Relaxed structures: P-31m PbSb2O6(10-12) on I-4 Cu2ZnSnS4(100)

1 cell of PbSb2O6(10-12) on 1 of Cu2ZnSnS4(100), with [1-210] along [010]; the film is strained by +1.6% and +1.2% in the plane and −1.2% along its normal. The learned potential PET-MAD placed the film on the substrate, for up to three pairs of terminations. DFT then relaxed up to 6 Å on each side of the interface, with the rest of the substrate held and the rest of the film rigid, and the same atoms of each slab alone.

The interface (18 Cu, 48 O, 8 Pb, 36 S, 16 Sb, 9 Sn and 9 Zn atoms), relaxed in r2SCAN+rVV10:
144
Lattice="5.3958 0 0 0 10.7689 0 0 0 57.6" pbc="T T F"
S 1.429 9.623 6.993
S 3.938 6.584 7.057
Sn 2.661 8.156 8.306
Cu 0.255 10.191 8.699
Zn 5.148 5.97 8.757
Cu 2.686 2.675 9.524
S 1.24 1.166 9.851
S 4.138 4.163 9.903
S 1.423 6.748 10.001
S 4.058 9.38 9.981
Cu 2.729 5.372 11.278
Cu 0.019 8.05 11.261
Zn 2.709 10.719 11.275
Sn 0.029 2.676 11.366
S 4.102 6.687 12.577
S 1.262 9.462 12.615
S 3.975 1.28 12.74
S 1.463 4.11 12.712
Cu 0 0 14.004
Cu 2.698 2.692 14.004
Zn 0 5.385 14.004
Sn 2.698 8.077 14.004
S 1.393 1.3 15.274
S 3.968 4.085 15.309
S 1.305 6.684 15.431
S 4.125 9.469 15.397
Zn 2.698 0 16.702
Sn 0 2.692 16.702
Cu 2.698 5.385 16.702
Cu 0 8.077 16.702
S 4.091 6.684 17.972
S 1.27 9.469 18.007
S 4.003 1.3 18.129
S 1.428 4.085 18.094
Cu 0 0 19.399
Cu 2.698 2.692 19.399
Zn 0 5.385 19.399
Sn 2.698 8.077 19.399
S 1.393 1.3 20.67
S 3.968 4.085 20.705
S 1.305 6.684 20.827
S 4.125 9.469 20.792
Zn 2.698 0 22.097
Sn 0 2.692 22.097
Cu 2.698 5.385 22.097
Cu 0 8.077 22.097
S 4.091 6.684 23.368
S 1.27 9.469 23.403
S 4.003 1.3 23.525
S 1.428 4.085 23.49
Cu 0 0 24.795
Cu 2.698 2.692 24.795
Zn 0 5.385 24.795
Sn 2.698 8.077 24.795
S 1.4 1.309 26.065
S 3.97 4.08 26.102
S 1.306 6.665 26.221
S 4.127 9.475 26.177
Zn 2.733 0.045 27.497
Sn 0.037 2.721 27.5
Cu 2.67 5.34 27.504
Cu 5.337 8.019 27.472
S 1.293 9.432 28.662
S 4.036 6.666 28.767
S 4.024 1.364 28.965
S 1.368 4.147 28.974
Cu 5.118 10.394 29.827
Cu 3.107 3.183 29.867
Sn 2.584 8.052 30.191
Zn 5.362 5.543 30.285
O 4.17 4.196 31.257
S 3.907 9.542 31.437
S 1.347 6.684 31.71
O 5.104 1.576 32.629
Sb 4.834 3.46 32.875
O 2.575 0.326 33.554
Pb 4.378 7.851 33.608
O 0.783 4.44 33.67
O 5.275 9.955 34.233
Sb 4.261 0.929 34.343
O 3.679 2.913 34.349
O 2.36 8.617 34.911
Sb 1.609 10.488 35.143
O 0.508 1.368 35.408
Pb 1.678 3.753 35.82
O 0.076 7.067 35.768
O 3.251 0.508 36.008
O 2.772 6.089 36.292
Sb 1.742 7.782 36.62
O 1.073 9.654 36.862
O 5.082 4.575 37.171
Sb 4.435 6.463 37.371
O 3.407 8.149 37.667
O 2.769 3.04 38.049
Pb 4.435 10.505 38.136
O 0.704 7.201 38.219
O 0.067 2.076 38.6
Sb 4.437 3.775 38.895
O 3.789 5.667 39.088
O 2.383 0.553 39.464
Sb 1.733 2.442 39.654
O 0.706 4.138 39.959
O 0.071 9.785 40.333
Pb 1.737 6.48 40.42
O 3.402 3.177 40.502
O 2.765 8.821 40.884
Sb 1.739 10.52 41.179
O 1.091 1.642 41.372
O 5.081 7.298 41.747
Sb 4.431 9.187 41.938
O 3.404 0.113 42.243
O 2.769 5.761 42.617
Pb 4.435 2.456 42.704
O 0.704 9.921 42.786
O 0.067 4.797 43.167
Sb 4.437 6.496 43.463
O 3.789 8.387 43.656
O 2.383 3.273 44.031
Sb 1.733 5.162 44.221
O 0.706 6.858 44.527
O 0.071 1.736 44.9
Pb 1.737 9.2 44.988
O 3.402 5.897 45.07
O 2.774 0.78 45.464
Sb 1.756 2.482 45.736
O 1.1 4.346 45.941
O 5.077 10.068 46.432
Sb 4.435 1.167 46.526
O 3.407 2.85 46.832
Pb 4.46 5.319 47.284
O 2.769 8.609 47.26
O 0.76 1.861 47.382
O 0.078 7.606 47.856
Sb 4.432 9.281 48.174
O 3.776 0.466 48.306
O 2.346 6.062 48.376
Sb 1.764 7.976 48.897
O 0.724 9.688 49.181
O 5.17 4.513 49.335
Pb 1.835 1.327 49.417
O 3.387 8.712 49.741
Sb 1.462 5.101 49.837
O 2.392 3.573 50.344
O 1.246 6.914 50.535

The strained slab of P-31m PbSb2O6(10-12) alone (48 O, 8 Pb and 16 Sb atoms), relaxed in r2SCAN+rVV10:
72
Lattice="5.3958 0 0 0 10.7689 0 0 0 32" pbc="T T F"
O 4.884 2.074 7.057
O 3.753 5.416 7.282
Sb 4.681 3.883 7.757
O 2.764 0.272 7.854
O 0.975 4.459 8.248
Pb 4.305 7.642 8.157
O 0.028 10.073 8.405
Sb 4.382 1.007 8.697
O 3.806 2.921 9.225
O 2.359 8.521 9.266
Sb 1.714 10.472 9.413
O 0.678 1.379 9.73
O 0.001 7.11 10.185
O 3.379 0.371 10.328
Pb 1.695 3.669 10.289
O 2.749 6.137 10.726
Sb 1.715 7.815 11.038
O 1.069 9.679 11.148
O 5.048 4.634 11.624
Sb 4.396 6.499 11.826
O 3.375 8.198 12.102
O 2.749 3.08 12.488
Pb 4.415 10.544 12.576
O 0.684 7.24 12.658
O 0.047 2.115 13.039
Sb 4.417 3.814 13.335
O 3.769 5.706 13.527
O 2.363 0.592 13.903
Sb 1.713 2.481 14.093
O 0.686 4.177 14.398
O 0.051 9.824 14.772
O 3.382 3.216 14.942
Pb 1.717 6.519 14.86
O 2.745 8.86 15.323
Sb 1.719 10.559 15.618
O 1.071 1.681 15.811
O 5.061 7.337 16.187
Sb 4.411 9.226 16.377
O 3.384 0.152 16.682
Pb 4.415 2.495 17.143
O 2.749 5.8 17.056
O 0.684 9.96 17.226
O 0.047 4.836 17.607
Sb 4.417 6.535 17.902
O 3.769 8.426 18.095
O 2.363 3.312 18.471
Sb 1.713 5.202 18.661
O 0.686 6.897 18.966
O 0.051 1.775 19.34
Pb 1.717 9.24 19.427
O 3.382 5.936 19.509
O 2.754 0.819 19.903
Sb 1.736 2.521 20.175
O 1.08 4.385 20.38
O 5.057 10.108 20.871
Sb 4.415 1.206 20.966
O 3.387 2.889 21.271
Pb 4.439 5.359 21.723
O 2.749 8.648 21.699
O 0.74 1.9 21.821
O 0.058 7.645 22.295
Sb 4.412 9.32 22.613
O 3.756 0.505 22.745
O 2.326 6.101 22.815
Sb 1.744 8.015 23.337
O 0.704 9.727 23.621
O 5.15 4.552 23.774
Pb 1.815 1.367 23.856
O 3.367 8.751 24.18
Sb 1.442 5.14 24.276
O 2.372 3.612 24.783
O 1.226 6.954 24.974

The interface (18 Cu, 48 O, 8 Pb, 36 S, 16 Sb, 9 Sn and 9 Zn atoms), relaxed in r2SCAN+rVV10:
144
Lattice="5.3958 0 0 0 10.7689 0 0 0 56" pbc="T T F"
S 1.843 4.797 6.608
S 3.369 6.274 6.712
Sn 2.123 8.341 7.822
Zn 5.387 5.524 7.998
Cu 2.264 3.329 8.197
Cu 0.347 10.395 8.588
S 1.499 1.409 9.13
S 4.068 4.079 9.283
S 4.008 9.297 9.295
S 1.252 6.74 9.506
Cu 2.706 5.37 10.601
Zn 2.773 10.751 10.594
Sn 0.036 2.68 10.686
Cu 5.345 8.118 10.748
S 4.066 6.667 11.953
S 1.294 9.521 11.963
S 4.011 1.289 12.079
S 1.458 4.083 12.062
Cu 0 0 13.358
Cu 2.698 2.692 13.358
Zn 0 5.385 13.358
Sn 2.698 8.077 13.358
S 1.393 1.3 14.629
S 3.968 4.085 14.663
S 1.305 6.684 14.786
S 4.125 9.469 14.751
Zn 2.698 0 16.056
Sn 0 2.692 16.056
Cu 2.698 5.385 16.056
Cu 0 8.077 16.056
S 4.091 6.684 17.327
S 1.428 4.085 17.449
S 1.27 9.469 17.361
S 4.003 1.3 17.484
Cu 0 0 18.754
Cu 2.698 2.692 18.754
Zn 0 5.385 18.754
Sn 2.698 8.077 18.754
S 1.393 1.3 20.024
S 3.968 4.085 20.059
S 4.125 9.469 20.147
S 1.305 6.684 20.181
Zn 2.698 0 21.452
Sn 0 2.692 21.452
Cu 2.698 5.385 21.452
Cu 0 8.077 21.452
S 4.091 6.684 22.722
S 1.428 4.085 22.845
S 1.27 9.469 22.757
S 4.003 1.3 22.879
Cu 0 0 24.15
Cu 2.698 2.692 24.15
Zn 0 5.385 24.15
Sn 2.698 8.077 24.15
S 1.498 1.178 25.399
S 3.886 4.146 25.421
S 1.269 6.749 25.604
S 4.174 9.439 25.554
Sn 5.317 2.565 26.573
Cu 2.737 5.531 26.888
Zn 2.729 10.596 26.944
Cu 0.074 8.182 27.023
S 1.23 4.041 27.921
S 4.084 1.274 28.236
S 3.994 6.907 28.225
S 1.411 9.447 28.427
Cu 2.842 2.923 28.928
Zn 5.099 5.199 29.207
Cu 0.406 0.438 29.389
Sn 2.578 7.919 30.222
S 3.321 4.272 30.569
S 1.714 5.616 30.686
Sb 4.966 9.491 31.342
O 0.571 0.626 31.378
O 1.27 8.591 31.636
O 3.966 7.673 31.698
O 3.589 1.956 32.317
Pb 4.938 5.683 32.705
O 0.879 3.015 32.992
Sb 5.277 1.296 33.091
O 4.637 10.129 33.22
O 3.239 4.433 33.774
Sb 2.576 2.524 33.9
O 1.536 0.831 34.195
O 0.969 6.008 34.61
Pb 2.635 9.43 34.567
O 4.231 1.76 34.773
O 3.676 6.884 35.056
Sb 2.606 5.207 35.472
O 1.981 3.329 35.667
O 0.544 8.47 35.995
Sb 5.3 6.583 36.195
O 4.276 4.893 36.532
Pb 5.288 2.528 36.945
O 3.623 9.992 36.857
O 1.557 5.832 37.027
O 0.92 0.188 37.408
Sb 5.291 9.258 37.704
O 4.642 7.366 37.896
O 3.236 1.711 38.272
Sb 2.587 10.591 38.462
O 1.559 8.895 38.767
O 0.925 3.248 39.141
Pb 2.591 6.553 39.229
O 4.255 9.856 39.311
O 3.618 4.212 39.692
Sb 2.593 2.513 39.988
O 1.944 0.622 40.18
O 0.538 5.735 40.556
Sb 5.284 3.846 40.746
O 4.257 2.151 41.051
O 3.623 7.272 41.425
Pb 5.288 10.577 41.513
O 1.557 3.111 41.595
O 0.92 8.236 41.976
Sb 5.291 6.537 42.272
O 4.642 4.646 42.464
O 3.236 9.76 42.84
Sb 2.587 7.87 43.03
O 1.559 6.175 43.335
O 0.925 0.528 43.709
Pb 2.591 3.832 43.797
O 4.255 7.136 43.879
O 3.627 1.484 44.273
Sb 2.61 10.551 44.544
O 1.953 8.687 44.749
O 0.534 2.965 45.24
Sb 5.288 1.097 45.335
O 4.26 10.183 45.64
O 3.623 4.424 46.068
Pb 5.313 7.713 46.092
O 1.613 0.403 46.19
O 0.931 5.427 46.664
Sb 5.286 3.752 46.982
O 4.63 1.798 47.114
O 3.2 6.971 47.184
Sb 2.617 5.057 47.706
O 1.578 3.345 47.99
O 0.628 8.52 48.143
Pb 2.689 0.937 48.225
O 4.24 4.321 48.549
Sb 2.315 7.932 48.645
O 3.245 9.46 49.152
O 2.099 6.119 49.343
